Relaxed structures: Fe3Os on amorphous Al2O3

The learned potential PET-MAD made the oxide and the electrode by melting and quenching. DFT then relaxed the atoms toward forces of 0.1 eV/Å.

A periodic stack of oxide and electrode (Al58Fe74O87Os24), relaxed in r2SCAN:
243
Lattice="10.5 0 0 0 10.5 0 0 0 27.3031" pbc="T T T"
O 8.676 2.556 0.146
Al 2.163 6.418 0.104
Al 1.278 3.141 0.401
O 0.496 6.869 0.352
Al 4.399 1.428 0.521
O 8.547 8.491 0.523
O 3.033 2.556 0.55
O 8.728 5.979 0.551
O 6.076 6.891 0.594
Al 8.207 10.292 0.606
O 0.738 1.479 1.105
O 10.328 4.04 1.199
Al 4.754 5.91 1.292
O 2.144 9.309 1.439
Al 7.211 7.861 1.518
O 3.172 6.533 1.638
Al 10.138 5.767 1.722
O 6.799 9.519 1.802
O 8.908 0.755 1.909
Al 9.008 2.572 1.902
O 5.29 1.278 2.038
O 7.511 3.386 2.519
O 5.413 4.909 2.528
Al 0.12 0.808 2.652
O 0.759 6.338 2.963
Al 5.979 10.395 3.01
Al 6.105 2.467 3.115
Al 7.218 5.155 3.106
O 6.925 7.05 3.067
Al 1.711 9.386 3.064
O 8.974 5.569 3.201
Al 2.497 6.495 3.291
O 10.396 9.587 3.283
O 10.081 2.362 3.373
O 1.8 0.627 3.487
O 2.785 4.829 3.788
O 6.847 1.076 4.004
O 2.309 8.099 4.062
O 4.804 2.902 4.153
Al 4.595 4.678 4.232
O 5.29 9.266 4.201
Al 10.181 6.146 4.373
Al 5.965 7.602 4.437
O 4.547 6.528 4.564
O 6.623 4.741 4.712
Al 10.233 2.988 4.987
Al 10.044 9.355 5.002
Al 1.984 0.885 5.227
O 0.204 4.683 5.198
O 10.344 7.633 5.315
Al 2.043 4.462 5.413
O 3.749 0.827 5.49
O 1.367 2.529 5.556
Al 7.49 1.075 5.661
O 8.645 2.572 5.659
O 1.107 9.884 5.706
O 8.654 10.094 5.764
Al 4.449 2.478 5.907
O 6.869 7.735 5.935
Al 1.699 8.065 5.867
Al 4.674 9.853 5.886
Al 7.4 3.843 5.979
O 3.714 4.106 5.973
O 2.195 6.258 6.003
O 6.263 2.482 6.29
Al 3.919 6.654 6.31
O 3.645 8.453 6.314
O 6.309 10.349 6.466
Al 7.633 9.068 6.925
O 5.338 5.951 7.007
O 7.93 5.026 7.103
Al 6.98 6.526 7.413
O 8.321 7.7 7.926
Fe 5.842 2.604 8.21
Os 2.415 8.899 8.336
Os 3.381 0.751 8.377
Fe 6.377 0.227 8.544
Fe 0.934 6.664 8.506
Fe 1.375 2.793 8.6
Fe 4.585 5.132 8.554
Fe 3.652 3.008 8.893
Fe 8.039 4.44 8.95
Fe 0.923 0.419 9.104
Fe 9.718 2.342 9.312
Fe 8.844 0.066 9.492
Os 3.659 7.2 9.547
Fe 2.275 4.927 9.603
Os 7.078 8.542 9.583
Fe 4.624 9.671 9.735
Fe 7.455 2.112 9.803
Fe 8.957 6.736 9.81
Fe 0.131 8.622 9.819
Os 6.242 6.2 10.06
Os 10.374 4.667 10.198
Fe 5.714 3.825 10.262
Fe 5.119 1.513 10.367
Fe 2.787 1.26 10.774
Fe 1.42 6.853 10.87
Os 2.389 9.31 10.879
Fe 0.853 2.511 11.206
Fe 3.485 3.613 11.246
Fe 6.873 10.497 11.184
Fe 0.006 0.232 11.38
Os 7.998 4.482 11.377
Fe 5.229 8.108 11.351
Fe 8.97 2.081 11.643
Fe 3.735 5.966 11.632
Os 8.75 8.871 11.613
Fe 1.588 4.771 12.142
Fe 7.358 6.869 12.111
Fe 6.679 2.324 12.226
Fe 9.77 6.342 12.248
Os 4.48 10.326 12.306
Fe 5.694 4.684 12.529
Os 0.645 8.518 12.619
Fe 10.06 3.973 12.934
Fe 1.85 0.287 12.988
Os 4.351 2.253 13.017
Fe 3.265 8.278 13.057
Fe 2.06 2.657 13.311
Fe 6.562 8.906 13.282
Os 8.42 0.185 13.414
Fe 5.209 6.852 13.58
Fe 10.398 1.676 13.67
Fe 3.495 4.804 13.794
Os 1.513 6.552 13.823
Fe 7.469 5.431 14.024
Fe 6.148 0.757 14.077
Fe 8.27 2.792 14.075
Os 8.781 7.91 14.105
Fe 10.397 9.823 14.51
Fe 3.449 0.608 14.656
Os 5.92 3.284 14.685
Fe 9.721 5.513 14.702
Fe 1.207 4.131 14.848
Fe 2.046 9.1 15.018
Fe 4.87 9.238 15.056
Fe 3.513 7.307 15.396
Fe 1.396 1.331 15.573
Fe 4.975 5.428 15.601
Fe 6.466 7.537 15.609
Fe 7.29 9.869 15.642
Os 3.493 3.073 15.685
Fe 9.947 3.022 15.931
Fe 0.565 7.299 15.969
Fe 9.461 0.759 16.08
Fe 7.371 1.727 16.239
Fe 4.989 1.112 16.306
Os 7.876 4.333 16.287
Fe 2.434 5.555 16.372
Fe 8.496 6.665 16.46
Fe 9.156 8.863 16.543
Fe 3.418 9.575 17.047
Os 5.677 3.399 17.223
Os 10.382 5.188 17.203
Os 0.929 9.743 17.161
Os 1.605 3.347 17.352
Fe 4.689 7.497 17.485
Os 5.847 9.806 17.641
Fe 2.966 1.297 17.69
Os 6.329 5.792 17.722
Fe 2.188 7.475 17.925
Fe 0.301 1.426 18.067
Fe 8.611 2.667 18.079
Fe 3.855 4.797 18.103
Fe 8.309 0.087 18.178
Fe 7.409 8.011 18.203
Fe 10.13 7.666 18.291
Fe 6.167 1.567 18.64
Fe 8.586 5.202 18.838
Fe 1.618 5.043 19.043
O 1.971 6.799 19.884
Al 6.398 5.912 20.129
O 9.726 7.945 20.192
O 5.693 1.998 20.376
O 6.741 7.686 20.611
O 7.922 5.226 20.726
Al 3.531 5.953 20.675
Al 0.623 7.195 20.933
O 5.174 5.025 21.139
Al 8.337 8.351 21.202
Al 6.647 0.699 21.272
O 7.894 9.998 21.412
O 3.973 7.528 21.546
O 0.11 5.563 21.582
Al 5.49 8.37 21.708
Al 5.494 3.248 21.764
O 5.209 10.133 21.909
Al 8.931 5.457 22.099
O 2.65 5.52 22.192
O 1.197 8.046 22.324
O 6.925 2.091 22.367
O 4.056 2.327 22.474
O 8.904 7.277 22.611
Al 4.175 0.57 22.984
Al 1.146 5.14 22.965
Al 2.749 7.253 22.959
O 6.221 7.525 23.094
O 8.918 4.113 23.169
O 2.434 0.817 23.506
O 1.163 3.477 23.525
O 5.67 4.106 23.47
Al 2.666 2.602 23.596
Al 8.041 2.677 23.55
Al 5.579 5.868 23.646
Al 10.301 7.71 23.761
O 3.079 8.815 24.021
O 1.024 6.444 24.145
O 0.01 9.517 24.095
O 9.415 1.678 24.185
O 4.003 6.466 24.178
Al 1.723 9.932 24.321
O 5.084 0.85 24.474
Al 7.218 7.952 24.591
O 7.538 9.771 24.599
Al 5.315 2.684 24.672
Al 10.394 3.129 24.779
Al 9.133 10.486 24.775
O 3.588 3.235 24.941
O 7.065 2.537 24.98
O 6.683 6.22 25.043
O 9.039 7.598 25.194
Al 4.082 7.876 25.178
O 5.639 8.563 25.522
O 9.789 4.468 25.646
Al 5.956 10.302 25.658
O 0.869 2.341 26.06
O 1.712 10.187 26.091
O 9.498 0.023 26.518
Al 3.627 3.757 26.643
Al 6.3 5.671 26.609
O 3.038 7.752 26.577
Al 7.056 2.453 26.733
O 5.216 2.563 26.685
Al 0.523 0.788 26.824
O 6.923 0.613 26.923
Al 9.463 7.311 26.874
O 7.13 4.257 26.986
O 4.609 5.198 26.961
O 4.305 10.376 27.013
Al 8.919 4.314 27.083
O 2.1 4.684 27.055
Al 2.852 9.419 27.229

A periodic stack of oxide and electrode (Al58Fe74O87Os24), relaxed in r2SCAN:
243
Lattice="10.5 0 0 0 10.5 0 0 0 26.4694" pbc="T T T"
O 7.419 10.246 0.009
O 9.7 0.778 0.209
O 7.114 2.455 0.316
O 2.201 1.753 0.39
O 6.663 7.558 0.465
O 2.082 9.775 0.602
Al 2.018 7.839 0.841
Al 8.041 1.1 0.969
O 5.005 3.53 1.011
Al 0.212 9.846 0.952
Al 6.719 4.213 1.076
O 3.865 7.9 1.119
Al 1.139 4.571 1.15
O 0.046 3.061 1.29
O 2.013 6.2 1.574
O 0.43 8.241 1.739
Al 2.337 0.708 1.777
O 10.106 5.327 1.845
O 2.433 3.997 2.248
O 6.261 5.601 2.205
Al 6.977 7.186 2.186
Al 3.945 3.19 2.344
O 0.715 0.407 2.407
Al 9.445 3.806 2.443
O 7.708 3.739 2.475
O 8.393 0.616 2.561
Al 10.289 6.871 2.636
Al 4.21 8.016 2.828
O 3.553 1.485 2.85
O 8.552 7.233 2.996
O 5.931 8.336 3.05
Al 2.394 5.489 3.304
Al 9.854 0.985 3.379
O 3.492 9.41 3.648
O 4.825 3.87 3.738
O 9.765 2.71 3.787
Al 6.564 4.514 3.753
O 3.798 6.56 3.796
O 0.969 6.396 3.896
Al 4.087 0.662 4.337
O 5.811 0.307 4.663
O 2.273 4.15 4.699
O 8.951 5.12 4.655
Al 6.16 9.104 4.665
O 6.544 6.079 4.765
Al 8.258 6.758 4.803
O 10.018 0.147 4.909
O 7.088 3.242 5.008
Al 8.851 3.477 5.141
O 7.676 8.561 5.211
Al 3.88 3.714 5.297
Al 4.898 6.477 5.282
Al 3.173 8.938 5.418
O 9.774 7.52 5.497
O 4.52 2.09 5.631
Al 0.833 6.783 5.607
O 4.857 8.24 5.61
Al 9.268 9.181 5.601
O 3.051 0.155 5.721
Al 6.366 1.786 5.755
O 2.032 7.898 6.029
Al 1.213 3.711 6.077
O 7.939 1.074 6.2
O 10.146 2.845 6.237
O 4.375 5.113 6.22
Al 9.709 1.087 6.498
O 0.928 5.342 6.599
O 2.509 2.873 6.917
Al 3.337 1.275 7.085
O 9.675 9.827 7.154
Fe 7.488 0.854 8.078
Fe 4.247 4.549 8.099
Fe 0.32 0.156 8.517
Os 1.44 5.712 8.509
Os 6.327 3.01 8.58
Fe 8.191 4.673 8.699
Os 7.296 7.223 8.846
Fe 4.368 8.765 8.849
Fe 8.989 9.053 8.768
Fe 9.116 2.339 8.984
Fe 2.373 2.886 9.06
Os 9.766 6.766 9.096
Os 2.632 0.061 9.22
Os 1.756 8.138 9.165
Fe 4.917 1.056 9.365
Os 3.692 6.428 9.491
Os 6.633 9.643 9.558
Fe 6.025 5.34 9.655
Fe 0.047 4.273 9.866
Fe 0.651 1.673 10.174
Fe 4.462 3.311 10.374
Fe 7.015 1.63 10.453
Fe 8.977 0.219 10.618
Fe 2.317 4.752 10.703
Fe 5.716 7.603 10.727
Fe 0.668 9.594 10.789
Fe 8.487 5.514 10.919
Fe 8.317 8.114 11.025
Fe 4.42 9.789 11.069
Fe 0.262 7.061 11.263
Os 2.867 1.209 11.441
Fe 6.628 3.776 11.418
Os 9.206 2.857 11.457
Os 2.71 7.534 11.546
Os 4.48 5.601 11.905
Fe 1.29 3.061 12.039
Os 6.681 10.038 12.061
Fe 5.33 1.802 12.33
Fe 10.469 4.948 12.4
Fe 6.752 6.188 12.472
Os 0.088 0.847 12.553
Fe 3.531 3.428 12.718
Fe 9.72 9.017 12.704
Fe 2.173 9.576 12.746
Fe 4.77 8.103 12.828
Fe 7.705 1.792 13.048
Fe 2.127 5.583 13.001
Fe 8.981 6.743 13.081
Os 8.172 4.333 13.398
Os 4.318 10.481 13.575
Fe 0.834 7.403 13.654
Fe 5.809 4.105 13.753
Os 7.253 8.401 13.772
Fe 2.085 1.383 13.879
Fe 10.026 2.786 14.065
Fe 8.968 10.493 14.363
Fe 6.546 0.386 14.531
Fe 1.729 3.628 14.533
Fe 5.439 6.528 14.494
Fe 3.014 7.857 14.537
Fe 3.726 5.007 14.619
Fe 10.046 5.328 14.721
Fe 0.716 9.668 14.723
Os 4.171 2.448 14.99
Os 9.489 7.989 15.326
Fe 5.207 8.713 15.331
Fe 6.542 2.487 15.488
Fe 7.674 6.292 15.461
Fe 2.835 10.208 15.477
Fe 1.575 5.883 15.579
Fe 0.553 1.306 15.812
Fe 8.695 1.739 15.84
Fe 8.471 4.097 16.08
Fe 5.727 4.624 16.174
Os 7.423 9.211 16.194
Fe 5.044 0.369 16.489
Fe 0.342 3.752 16.517
Fe 1.346 8.038 16.561
Os 3.709 6.442 16.705
Fe 2.704 1.578 16.807
Os 3.035 4.03 16.856
Fe 9.71 9.918 16.97
Fe 9.896 6.18 17.077
Fe 5.966 7.108 17.12
Os 3.689 8.808 17.206
Fe 7.268 0.776 17.488
Fe 4.973 2.461 17.633
Fe 1.442 10.203 17.722
Fe 7.346 3.13 17.906
Fe 9.806 1.678 17.988
Os 7.562 5.537 18.043
Fe 8.349 7.866 17.98
Fe 1.531 5.655 18.149
Fe 5.938 9.172 18.336
Fe 1.399 2.798 18.41
Fe 4.998 4.839 18.415
Fe 9.73 4.244 18.631
Fe 0.084 8.146 18.733
Al 3.64 0.103 18.977
O 7.464 8.712 19.62
O 4.299 1.697 19.7
O 2.082 10.143 19.698
O 7.345 1.005 19.757
O 9.781 1.046 20.067
Al 8.564 10.097 20.07
Al 8.588 2.425 20.229
O 4.7 4.275 20.246
O 4.925 9.852 20.175
Al 7.383 6.94 20.309
Al 5.73 0.942 20.435
O 1.674 2.24 20.364
Al 0.92 0.569 20.537
Al 3.421 3.047 20.532
O 10.055 8.977 20.481
O 9.691 3.954 20.694
O 5.529 7.046 20.792
O 2.277 4.549 21.111
Al 0.816 3.594 21.209
O 7.304 5.212 21.205
Al 5.577 5.329 21.277
Al 4.656 8.493 21.26
O 8.232 10.106 21.903
O 5.955 1.425 22.046
O 8.305 2.462 22.005
O 8.048 7.502 21.968
Al 9.346 8.679 22.077
Al 8.428 4.287 22.244
O 3.139 8.663 22.183
O 0.881 0.16 22.274
O 3.717 2.83 22.329
Al 3.224 4.506 22.606
O 5.529 8.956 22.735
O 0.72 2.895 22.84
O 4.785 5.267 22.842
Al 7.598 1.034 22.895
Al 1.612 9.167 22.928
Al 6.915 8.017 23.23
O 0.141 8.198 23.24
O 9.724 4.955 23.326
Al 0.163 1.327 23.442
Al 4.906 1.934 23.396
O 7.346 4.256 23.717
O 2.104 5.163 23.735
Al 4.049 9.379 23.74
O 3.847 0.656 24.003
O 9.091 0.723 23.979
Al 0.609 4.151 24.154
O 6.431 0.95 24.324
O 6.458 6.695 24.303
Al 5.789 4.972 24.371
O 7.978 8.637 24.514
O 2.382 9.368 24.479
O 5.048 3.266 24.689
O 1.109 1.234 24.867
Al 8.659 4.606 24.889
Al 0.035 7.598 24.968
O 9.871 3.303 25.212
O 4.979 8.898 25.233
Al 8.808 10.081 25.319
Al 2.594 5.685 25.363
O 9.3 6.388 25.391
Al 2.638 0.478 25.476
O 4.324 5.956 25.547
Al 7.663 7.014 25.575
Al 5.896 10.366 25.619
O 1.617 7.147 25.664
O 1.524 4.391 25.906
O 10.123 9.03 25.889
O 7.277 5.066 26.077
Al 5.412 2.395 26.192
Al 0.404 2.16 26.288
Al 4.974 7.458 26.257
O 4.679 0.825 26.456

A periodic stack of oxide and electrode (Al58Fe74O87Os24), relaxed in r2SCAN:
243
Lattice="10.5 0 0 0 10.5 0 0 0 26.8953" pbc="T T T"
O 8.179 8.388 0.231
O 6.128 10.372 0.262
O 0.36 0.743 0.541
O 5.555 7.273 0.58
O 8.069 1.895 0.735
Al 6.477 8.718 0.802
Al 6.26 5.706 0.852
Al 9.186 7.094 0.897
Al 1.985 1.068 1.302
O 4.608 4.827 1.311
Al 3.111 5.868 1.281
Al 9.565 1.438 1.534
Al 1.663 8.503 1.562
Al 6.863 0.743 1.746
O 5.395 1.844 1.707
O 7.819 6.296 1.688
O 0.174 7.517 1.825
O 2.639 2.614 1.864
Al 4.382 3.208 2.149
O 2.98 7.458 2.197
O 1.855 5.033 2.309
O 1.913 10.096 2.327
O 6.509 9.489 2.446
O 8.496 0.621 2.751
O 0.147 2.111 2.822
Al 0.671 6.157 2.955
Al 1.73 3.153 3.297
Al 7.912 5.746 3.342
O 6.694 4.496 3.37
O 9.689 5.345 3.377
O 3.816 3.589 3.811
Al 3.259 7.59 3.998
Al 6.481 8.658 3.954
Al 9.4 1.286 4.13
O 7.735 7.401 4.078
Al 1.822 10.446 4.053
O 2.392 1.571 4.225
O 1.36 7.188 4.206
O 5.093 7.608 4.19
O 8.587 2.865 4.391
O 2.983 9.256 4.648
O 0.977 3.962 4.717
O 0.16 10.49 4.67
Al 9.67 4.194 4.824
O 5.62 1.977 4.909
Al 6.871 3.636 4.92
Al 3.817 1.966 5.183
Al 3.922 4.618 5.195
O 3.453 6.269 5.281
O 8.307 5.245 5.421
O 6.58 9.661 5.404
Al 8.224 6.969 5.706
O 5.565 4.881 5.787
Al 5.118 6.81 5.843
O 8.67 0.769 5.88
Al 6.705 0.911 5.91
Al 0.87 7.281 5.873
O 9.677 7.926 5.92
O 3.098 3.413 6.212
Al 10.001 9.749 6.167
O 3.658 0.649 6.397
Al 1.266 4.012 6.549
Al 3.156 9.448 6.469
O 7.191 2.746 6.585
O 9.978 3.552 6.589
O 6.746 7.268 6.62
O 1.427 8.834 6.562
O 1.137 5.804 6.737
O 4.49 8.305 6.806
Al 8.86 2.233 7.135
Al 6.171 8.972 7.231
O 6.256 0.272 7.527
Fe 5.853 3.86 7.718
Fe 3.66 1.174 8.249
Fe 3.127 3.522 8.276
Fe 0.548 8.804 8.362
Fe 9.276 4.458 8.474
Fe 6.596 6.257 8.467
Fe 9.065 10.298 8.485
Os 2.252 5.924 8.625
Fe 1.254 1.574 8.822
Fe 6.836 1.31 9.053
Fe 3.816 7.886 9.164
Os 4.563 5.322 9.401
Fe 2.431 9.943 9.384
Fe 0.919 3.896 9.474
Fe 5.059 10.125 9.468
Os 9.243 2.058 9.616
Fe 7.251 3.911 9.578
Fe 10.495 6.161 9.573
Fe 5.036 2.605 9.826
Os 6.628 8.304 9.896
Os 9.123 8.203 9.963
Fe 8.056 6.025 10.276
Fe 0.085 10.415 10.282
Fe 1.147 8.224 10.559
Fe 7.908 10.304 10.653
Fe 3.104 3.671 10.76
Os 3.321 1.099 10.906
Fe 0.953 2.124 11.143
Fe 9.49 4.032 11.145
Os 2.535 6.298 11.148
Fe 5.146 7 11.355
Os 7.258 2.243 11.509
Os 5.791 4.54 11.505
Fe 5.667 0.314 11.598
Os 3.411 9.031 11.594
Fe 10.178 6.487 11.861
Fe 9.449 1.121 12.095
Os 1.234 4.415 12.251
Fe 9.709 9.103 12.268
Fe 1.447 0.04 12.409
Fe 7.699 7.785 12.367
Fe 4.84 2.538 12.468
Os 7.857 5.261 12.649
Fe 1.24 8.106 12.939
Fe 2.583 2.478 12.98
Fe 3.738 4.771 12.975
Fe 5.446 8.866 13.106
Os 7.649 10.373 13.204
Fe 3.582 7.165 13.339
Fe 3.962 0.471 13.426
Os 0.172 2.245 13.717
Fe 8.146 2.8 13.703
Fe 9.911 4.641 13.793
Fe 5.955 6.542 13.779
Fe 6.037 4.042 14.095
Fe 1.523 6.114 14.056
Fe 9.512 6.971 14.073
Fe 6.052 1.412 14.323
Fe 10.468 10.133 14.436
Os 2.622 9.188 14.566
Fe 2.073 1.1 14.809
Fe 8.467 8.78 14.966
Os 1.744 3.863 15.054
Os 4.101 2.812 15.17
Fe 7.897 5.3 15.215
Fe 4.103 5.441 15.204
Os 6.224 9.623 15.322
Fe 8.41 0.795 15.49
Fe 4.439 7.895 15.486
Fe 0.643 8.09 15.626
Os 9.487 3.272 15.811
Fe 10.403 5.591 16.034
Fe 4.154 0.193 16.107
Fe 7.058 2.844 16.054
Fe 6.531 7.104 16.105
Fe 0.257 1.434 16.361
Os 2.131 6.266 16.528
Fe 5.78 4.703 16.768
Fe 1.623 10.149 16.758
Os 8.987 7.268 16.965
Fe 9.796 9.762 16.984
Os 2.483 2.027 17.107
Fe 6.398 0.722 17.297
Fe 2.977 8.453 17.413
Fe 7.624 9.209 17.385
Fe 4.84 2.383 17.535
Fe 3.364 4.333 17.471
Fe 0.866 3.945 17.579
Os 8.419 4.655 17.586
Fe 4.513 6.539 17.65
Fe 8.713 1.454 17.808
Fe 5.349 8.85 17.801
Fe 0.696 8.107 18.254
Fe 6.899 6.612 18.412
Fe 3.596 0.164 18.465
Os 6.857 3.123 18.56
Fe 10.252 5.803 18.747
Fe 2.358 6.258 18.883
Al 8.026 9.903 19.678
O 9.351 0.627 20.033
O 0.113 8.798 19.98
O 6.674 6.125 20.272
O 2.475 10.191 20.275
Al 8.101 1.952 20.425
O 4.517 1.328 20.518
O 9.472 6.019 20.546
Al 3.131 8.414 20.538
Al 0.541 10.491 20.516
O 1.081 1.805 20.593
O 6.663 3.426 20.64
O 3.048 6.448 20.592
O 4.998 8.817 20.57
O 7.041 0.524 20.768
Al 7.941 4.888 20.765
Al 2.784 1.534 20.939
O 3.329 3.48 20.948
Al 9.55 7.767 20.909
O 7.924 8.503 20.883
O 9.071 3.333 21.014
Al 6.319 7.652 21.004
Al 5.024 2.964 21.075
Al 5.443 10.471 21.153
Al 0.223 3.045 21.496
Al 2.641 4.998 21.545
O 0.901 4.677 21.817
O 2.759 8.177 22.305
O 0.524 10.073 22.266
O 8.115 5.46 22.508
O 10.314 7.45 22.471
Al 9.982 5.693 22.563
O 5.734 7.237 22.633
O 2.76 1.27 22.707
O 5.196 2.775 22.812
O 5.114 10.408 22.824
O 3.558 5.362 23.047
O 0.154 2.331 23.084
Al 3.969 7.114 23.155
Al 1.128 8.499 23.179
Al 1.208 0.76 23.412
Al 6.915 6.235 23.616
Al 4.298 1.403 23.652
Al 4.636 4.093 23.912
O 10.224 5.039 24.23
Al 5.264 9.462 24.342
O 5.858 5.155 24.389
O 1.72 9.706 24.413
O 1.454 7.125 24.478
O 3.568 2.901 24.636
O 6.856 9.031 24.641
Al 10.463 3.164 24.651
O 4.1 8.068 24.663
O 8.126 6.741 24.815
O 4.51 0.348 25.08
O 0.975 1.469 25.119
O 9.764 9.424 25.229
Al 8.314 8.517 25.324
O 8.867 3.341 25.385
Al 8.727 5.202 25.565
Al 0.993 5.726 25.582
Al 2.55 7.997 25.563
Al 2.343 2.484 25.753
O 1.278 3.901 25.76
O 5.891 2.442 25.9
Al 0.662 10.21 25.866
Al 7.425 2.975 26.38
Al 4.987 1.14 26.613
O 9.968 6.005 26.608
O 2.434 6.382 26.613
O 7.311 4.733 26.691
O 3.101 1.293 26.835
O 1.784 9.023 26.804
